Relaxed structures: P4/nmm BiOCl(001) on P212121 As2O5(100)

5 cells of BiOCl(001) on 1 of As2O5(100), with [2-10] along [010]; the film is strained by −0.6% and −2.6% in the plane and +2.5% along its normal. The learned potential PET-MAD placed the film on the substrate, for up to three pairs of terminations. DFT then relaxed up to 6 Å on each side of the interface, with the rest of the substrate held and the rest of the film rigid, and the same atoms of each slab alone.

The interface (32 As, 30 Bi, 30 Cl and 110 O atoms), relaxed in r2SCAN+rVV10:
202
Lattice="8.477 0 0 0 8.6553 0 0 0 56" pbc="T T F"
O 7.46 2.212 7.377
O 1.593 1.236 8.272
O 4.351 1.168 8.324
O 1.888 8.498 8.472
As 8.322 1.661 8.612
As 5.561 5.019 8.644
O 4.284 3.909 9.24
O 8.014 0.108 9.337
As 4.475 2.191 9.549
O 4.971 6.494 9.598
O 6.882 4.634 9.72
O 0.086 2.736 9.945
As 1.028 7.979 9.971
O 6.08 2.087 10.21
O 2.28 6.628 10.225
O 8.324 6.819 10.556
O 3.3 2.152 10.831
As 3.882 6.777 10.847
As 7.144 3.337 10.935
O 1.429 0.397 11.215
O 4.11 8.427 11.194
O 8.43 4.377 11.81
O 5.777 3.91 11.98
As 2.971 0.901 12.084
As 8.202 6.02 12.063
O 7.524 2.022 12.162
O 4.021 5.786 12.205
O 6.591 6.431 12.42
O 1.916 2.174 12.889
O 4.447 1.439 13.002
O 0.958 6.446 13.106
As 5.522 5.154 13.219
As 0.282 1.867 13.281
O 2.687 8.304 13.359
O 0.039 0.206 13.561
O 4.277 4.122 14.044
As 4.519 2.456 14.343
O 6.922 4.696 14.253
O 5.162 6.545 14.429
As 1.291 7.803 14.372
O 0.182 2.88 14.613
O 6.151 2.177 14.763
O 2.326 6.505 15.16
O 8.294 7.207 15.31
O 3.315 2.217 15.494
As 7.186 3.476 15.551
As 3.958 6.784 15.58
O 1.555 0.368 15.67
O 4.2 8.449 15.878
O 8.438 4.534 16.362
O 5.794 3.959 16.571
As 2.948 0.852 16.689
O 7.553 2.111 16.747
As 8.197 6.199 16.661
O 4.056 5.776 16.931
O 6.565 6.478 17.081
O 1.912 2.151 17.477
O 4.421 1.448 17.627
O 0.924 6.438 17.811
As 0.28 1.872 17.897
As 5.529 5.18 17.869
O 2.683 8.287 17.987
O 0.039 0.206 18.196
O 4.277 4.122 18.679
O 6.922 4.696 18.888
As 4.519 2.456 18.978
As 1.291 7.803 19.007
O 5.162 6.545 19.064
O 0.182 2.88 19.248
O 6.151 2.177 19.398
O 2.326 6.505 19.795
O 8.294 7.207 19.945
O 3.315 2.217 20.129
As 7.186 3.476 20.186
As 3.958 6.784 20.215
O 1.555 0.368 20.305
O 4.2 8.449 20.514
O 8.43 4.532 20.989
O 5.823 3.959 21.245
As 2.951 0.837 21.32
As 8.19 6.191 21.281
O 7.565 2.122 21.399
O 4.063 5.749 21.533
O 6.58 6.48 21.748
O 1.906 2.111 22.139
O 4.405 1.423 22.284
O 0.94 6.372 22.407
As 0.279 1.787 22.517
As 5.511 5.203 22.537
O 2.705 8.219 22.551
O 0.06 0.126 22.721
O 4.308 4.086 23.337
As 4.621 2.432 23.608
O 6.927 4.741 23.594
As 1.327 7.742 23.565
O 5.081 6.526 23.709
O 6.243 2.185 23.947
O 0.215 2.641 23.985
O 2.319 6.486 24.43
O 8.335 7.237 24.555
O 1.607 0.38 24.781
As 7.349 3.514 24.766
O 3.595 2.178 24.928
As 3.959 6.548 25.01
O 0.333 4.591 25.318
O 4.184 8.245 25.387
As 0.128 6.169 25.838
As 2.917 0.778 25.86
O 4.158 5.489 26.21
O 6.807 3.254 26.276
O 6.855 6.318 26.401
O 1.049 6.673 27.082
Cl 6.681 5.81 27.973
Cl 8.401 0.634 28.252
Cl 4.943 2.234 28.287
Cl 1.662 3.9 28.279
Cl 3.384 7.542 28.431
Bi 2.482 1.438 29.645
Bi 7.589 3.08 29.589
Bi 4.087 4.843 29.608
Bi 0.84 6.674 29.591
Bi 5.845 8.426 29.674
O 8.384 4.888 30.835
O 6.72 1.458 30.911
O 0.755 2.292 30.916
O 3.308 3.169 30.912
O 5.854 4.042 30.852
O 2.489 5.738 30.901
O 5.037 6.614 30.86
O 7.555 7.504 30.899
O 1.641 8.356 30.937
O 4.196 0.584 30.966
Bi 6.711 5.753 32.125
Bi 8.418 0.537 32.201
Bi 5.026 2.341 32.198
Bi 1.577 4.039 32.166
Bi 3.353 7.482 32.186
Cl 2.475 1.434 33.536
Cl 7.562 3.165 33.536
Cl 4.171 4.896 33.536
Cl 0.78 6.627 33.536
Cl 5.866 8.358 33.536
Cl 8.409 0.568 35.783
Cl 5.018 2.299 35.783
Cl 1.627 4.03 35.783
Cl 6.713 5.761 35.783
Cl 3.322 7.492 35.783
Bi 2.473 1.433 37.147
Bi 7.559 3.164 37.147
Bi 4.168 4.895 37.147
Bi 0.777 6.626 37.147
Bi 5.863 8.357 37.147
O 4.168 0.568 38.434
O 6.713 1.433 38.423
O 0.777 2.299 38.434
O 3.322 3.164 38.423
O 5.863 4.03 38.434
O 8.408 4.895 38.423
O 2.472 5.761 38.434
O 5.017 6.626 38.423
O 7.558 7.492 38.434
O 1.626 8.357 38.423
Bi 8.41 0.566 39.71
Bi 5.02 2.297 39.71
Bi 1.629 4.028 39.71
Bi 6.715 5.759 39.71
Bi 3.324 7.49 39.71
Cl 2.475 1.434 41.073
Cl 7.562 3.165 41.073
Cl 4.171 4.896 41.073
Cl 0.78 6.627 41.073
Cl 5.866 8.358 41.073
Cl 8.409 0.568 43.321
Cl 5.018 2.299 43.321
Cl 1.627 4.03 43.321
Cl 6.713 5.761 43.321
Cl 3.322 7.492 43.321
Bi 2.47 1.428 44.689
Bi 7.556 3.159 44.689
Bi 4.166 4.89 44.689
Bi 0.775 6.622 44.689
Bi 5.861 8.353 44.689
O 4.166 0.565 45.968
O 6.709 1.431 45.955
O 0.775 2.296 45.968
O 3.319 3.162 45.955
O 5.861 4.027 45.968
O 8.405 4.893 45.955
O 2.471 5.758 45.968
O 5.014 6.625 45.955
O 7.557 7.49 45.968
O 1.623 8.355 45.955
Bi 8.405 0.566 47.238
Bi 5.014 2.297 47.238
Bi 1.623 4.028 47.238
Bi 6.709 5.759 47.238
Bi 3.318 7.49 47.238
Cl 2.471 1.432 48.643
Cl 7.557 3.163 48.643
Cl 4.166 4.894 48.643
Cl 0.775 6.625 48.643
Cl 5.862 8.357 48.643

The strained slab of P4/nmm BiOCl(001) alone (30 Bi, 30 Cl and 30 O atoms), relaxed in r2SCAN+rVV10:
90
Lattice="8.477 0 0 0 8.6553 0 0 0 33.6" pbc="T T F"
Cl 8.408 0.567 6.585
Cl 5.013 2.296 6.586
Cl 1.623 4.026 6.586
Cl 6.709 5.759 6.586
Cl 3.319 7.49 6.586
Bi 2.468 1.428 7.991
Bi 7.553 3.159 7.991
Bi 4.162 4.89 7.991
Bi 0.772 6.62 7.991
Bi 5.859 8.352 7.99
O 4.165 0.564 9.274
O 6.708 1.429 9.258
O 0.773 2.295 9.276
O 3.317 3.16 9.258
O 5.859 4.026 9.274
O 8.403 4.891 9.26
O 2.469 5.758 9.275
O 5.013 6.623 9.26
O 7.556 7.488 9.276
O 1.621 8.353 9.259
Bi 8.401 0.567 10.541
Bi 5.011 2.297 10.54
Bi 1.621 4.029 10.54
Bi 6.706 5.76 10.541
Bi 3.315 7.492 10.541
Cl 2.472 1.425 11.908
Cl 7.559 3.156 11.908
Cl 4.168 4.887 11.908
Cl 0.777 6.618 11.908
Cl 5.863 8.349 11.908
Cl 8.406 0.558 14.155
Cl 5.015 2.29 14.155
Cl 1.624 4.021 14.155
Cl 6.71 5.752 14.155
Cl 3.32 7.483 14.155
Bi 2.47 1.423 15.519
Bi 7.556 3.154 15.519
Bi 4.165 4.885 15.519
Bi 0.774 6.616 15.519
Bi 5.861 8.347 15.519
O 4.165 0.559 16.807
O 6.71 1.423 16.796
O 0.774 2.29 16.807
O 3.319 3.154 16.796
O 5.86 4.021 16.807
O 8.405 4.885 16.796
O 2.469 5.752 16.807
O 5.014 6.616 16.796
O 7.556 7.483 16.807
O 1.623 8.348 16.796
Bi 8.407 0.556 18.082
Bi 5.017 2.287 18.082
Bi 1.626 4.018 18.082
Bi 6.712 5.75 18.082
Bi 3.321 7.481 18.082
Cl 2.472 1.425 19.446
Cl 7.559 3.156 19.446
Cl 4.168 4.887 19.446
Cl 0.777 6.618 19.446
Cl 5.863 8.349 19.446
Cl 8.406 0.558 21.693
Cl 5.015 2.29 21.693
Cl 1.624 4.021 21.693
Cl 6.71 5.752 21.693
Cl 3.32 7.483 21.693
Bi 2.467 1.419 23.061
Bi 7.553 3.15 23.061
Bi 4.163 4.881 23.061
Bi 0.772 6.612 23.061
Bi 5.858 8.343 23.061
O 4.163 0.556 24.34
O 6.706 1.422 24.327
O 0.772 2.287 24.34
O 3.316 3.153 24.327
O 5.859 4.018 24.34
O 8.402 4.884 24.327
O 2.468 5.749 24.34
O 5.011 6.615 24.327
O 7.554 7.48 24.34
O 1.62 8.346 24.327
Bi 8.402 0.556 25.61
Bi 5.011 2.287 25.61
Bi 1.62 4.018 25.61
Bi 6.706 5.75 25.61
Bi 3.315 7.481 25.61
Cl 2.468 1.423 27.015
Cl 7.554 3.154 27.015
Cl 4.163 4.885 27.015
Cl 0.772 6.616 27.015
Cl 5.859 8.347 27.015

The interface (32 As, 30 Bi, 30 Cl and 110 O atoms), relaxed in r2SCAN+rVV10:
202
Lattice="8.477 0 0 0 8.6553 0 0 0 56" pbc="T T F"
O 8.243 7.532 6.926
As 7.152 3.604 7.251
O 8.374 4.795 7.759
As 8.109 6.497 8.135
O 7.863 2.22 8.199
O 5.812 4.053 8.339
O 6.463 6.48 8.751
O 4.455 1.481 9.154
O 2.019 0.059 9.318
O 1.855 1.462 9.463
O 0.737 6.538 9.457
As 0.133 1.795 9.662
As 5.693 5.181 9.706
O 8.089 0.258 10.121
O 4.34 4.175 10.326
As 4.524 2.396 10.466
O 4.891 6.612 10.463
As 1.076 7.853 10.67
O 0.18 3.012 10.83
O 6.987 4.863 10.757
O 6.204 2.307 10.983
O 2.277 6.564 11.303
O 8.23 7.183 11.687
O 3.416 2.224 11.769
As 3.874 6.798 11.813
As 7.193 3.47 11.915
O 1.51 0.391 11.966
O 4.178 8.437 12.123
O 8.459 4.493 12.753
As 2.953 0.875 12.944
O 5.804 3.92 12.929
O 7.585 2.065 13.009
As 8.188 6.153 13.008
O 4.058 5.778 13.132
O 6.565 6.478 13.375
O 1.912 2.151 13.772
O 4.421 1.448 13.922
O 0.924 6.438 14.106
As 0.28 1.872 14.192
As 5.529 5.18 14.164
O 2.683 8.287 14.282
O 0.039 0.206 14.491
O 4.277 4.122 14.974
O 6.922 4.696 15.183
As 4.519 2.456 15.273
As 1.291 7.803 15.302
O 5.162 6.545 15.359
O 0.182 2.88 15.543
O 6.151 2.177 15.693
O 2.326 6.505 16.09
O 8.294 7.207 16.24
O 3.315 2.217 16.424
As 7.186 3.476 16.481
As 3.958 6.784 16.51
O 1.555 0.368 16.6
O 4.2 8.449 16.808
O 8.438 4.534 17.292
O 5.794 3.959 17.501
As 2.948 0.852 17.619
As 8.197 6.199 17.591
O 7.553 2.111 17.677
O 4.056 5.776 17.861
O 6.565 6.478 18.011
O 1.912 2.151 18.407
O 4.421 1.448 18.557
O 0.924 6.438 18.741
As 0.28 1.872 18.827
As 5.529 5.18 18.799
O 2.683 8.287 18.917
O 0.039 0.206 19.126
O 4.277 4.122 19.61
O 6.922 4.696 19.818
As 4.519 2.456 19.908
As 1.291 7.803 19.937
O 5.162 6.545 19.994
O 0.182 2.88 20.178
O 6.151 2.177 20.328
O 2.331 6.53 20.74
O 8.316 7.228 20.948
O 3.311 2.269 21.047
As 7.18 3.457 21.125
As 3.968 6.807 21.146
O 1.562 0.408 21.175
O 4.2 8.477 21.396
O 8.395 4.562 21.95
O 5.766 3.905 22.129
As 2.939 0.912 22.203
As 8.056 6.202 22.246
O 7.553 2.07 22.264
O 4.01 5.762 22.474
O 6.43 6.457 22.577
O 1.849 2.106 23.036
O 4.343 1.434 23.226
As 5.432 5.084 23.439
O 2.688 8.192 23.379
As 0.205 1.905 23.512
O 0.042 0.177 23.72
O 0.548 6.388 23.652
O 4.137 4.039 24.191
As 1.383 7.766 24.376
O 6.752 4.648 24.52
As 4.434 2.401 24.641
O 8.379 2.987 24.731
O 5.138 6.438 24.679
O 2.318 6.421 25.202
O 5.79 2.086 25.477
O 2.982 2.118 25.571
O 1.293 0.041 25.857
As 3.903 6.641 25.866
O 4.001 8.378 25.976
As 2.724 0.763 26.692
O 4.171 5.839 27.243
Cl 0.072 1.773 28.706
Cl 6.881 5.229 28.737
Cl 1.714 6.99 28.741
Cl 5.187 0.055 28.791
Cl 3.45 3.411 28.773
Bi 4.31 6.082 30.018
Bi 6.006 2.633 30.111
Bi 0.9 4.356 30.122
Bi 7.698 7.829 30.131
Bi 2.596 0.916 30.178
O 0.9 0.035 31.433
O 6.85 0.911 31.397
O 4.309 1.77 31.415
O 1.749 2.631 31.412
O 7.7 3.5 31.4
O 5.157 4.363 31.362
O 2.609 5.226 31.377
O 0.071 6.093 31.386
O 5.999 6.957 31.383
O 3.457 7.817 31.382
Bi 6.837 5.238 32.647
Bi 5.149 0.023 32.656
Bi 0.052 1.768 32.697
Bi 3.463 3.518 32.657
Bi 1.778 6.946 32.658
Cl 2.609 0.901 34.038
Cl 6 2.632 34.038
Cl 0.914 4.364 34.038
Cl 4.305 6.095 34.038
Cl 7.696 7.826 34.038
Cl 5.152 0.036 36.285
Cl 0.066 1.768 36.285
Cl 3.457 3.499 36.285
Cl 6.847 5.23 36.285
Cl 1.761 6.961 36.285
Bi 2.607 0.903 37.649
Bi 5.997 2.634 37.649
Bi 0.911 4.365 37.649
Bi 4.302 6.096 37.649
Bi 7.693 7.827 37.649
O 0.911 0.036 38.936
O 6.847 0.903 38.925
O 4.302 1.767 38.936
O 1.76 2.634 38.925
O 7.692 3.498 38.936
O 5.151 4.365 38.925
O 2.606 5.229 38.936
O 0.065 6.096 38.925
O 5.997 6.96 38.936
O 3.456 7.827 38.925
Bi 5.154 0.039 40.212
Bi 0.067 1.77 40.212
Bi 3.458 3.501 40.212
Bi 6.849 5.232 40.212
Bi 1.763 6.963 40.212
Cl 2.609 0.901 41.575
Cl 6 2.632 41.575
Cl 0.914 4.364 41.575
Cl 4.305 6.095 41.575
Cl 7.696 7.826 41.575
Cl 5.152 0.036 43.822
Cl 0.066 1.768 43.822
Cl 3.457 3.499 43.822
Cl 6.847 5.23 43.822
Cl 1.761 6.961 43.822
Bi 2.604 0.907 45.191
Bi 5.995 2.638 45.191
Bi 0.909 4.369 45.191
Bi 4.3 6.1 45.191
Bi 7.69 7.831 45.191
O 0.909 0.039 46.47
O 6.843 0.904 46.457
O 4.3 1.77 46.47
O 1.757 2.635 46.457
O 7.691 3.501 46.47
O 5.148 4.366 46.457
O 2.605 5.232 46.47
O 0.062 6.097 46.457
O 5.995 6.963 46.47
O 3.453 7.829 46.457
Bi 5.148 0.039 47.74
Bi 0.062 1.77 47.74
Bi 3.452 3.501 47.74
Bi 6.843 5.232 47.74
Bi 1.757 6.963 47.74
Cl 2.605 0.903 49.144
Cl 5.996 2.634 49.144
Cl 0.909 4.365 49.144
Cl 4.3 6.096 49.144
Cl 7.691 7.827 49.144
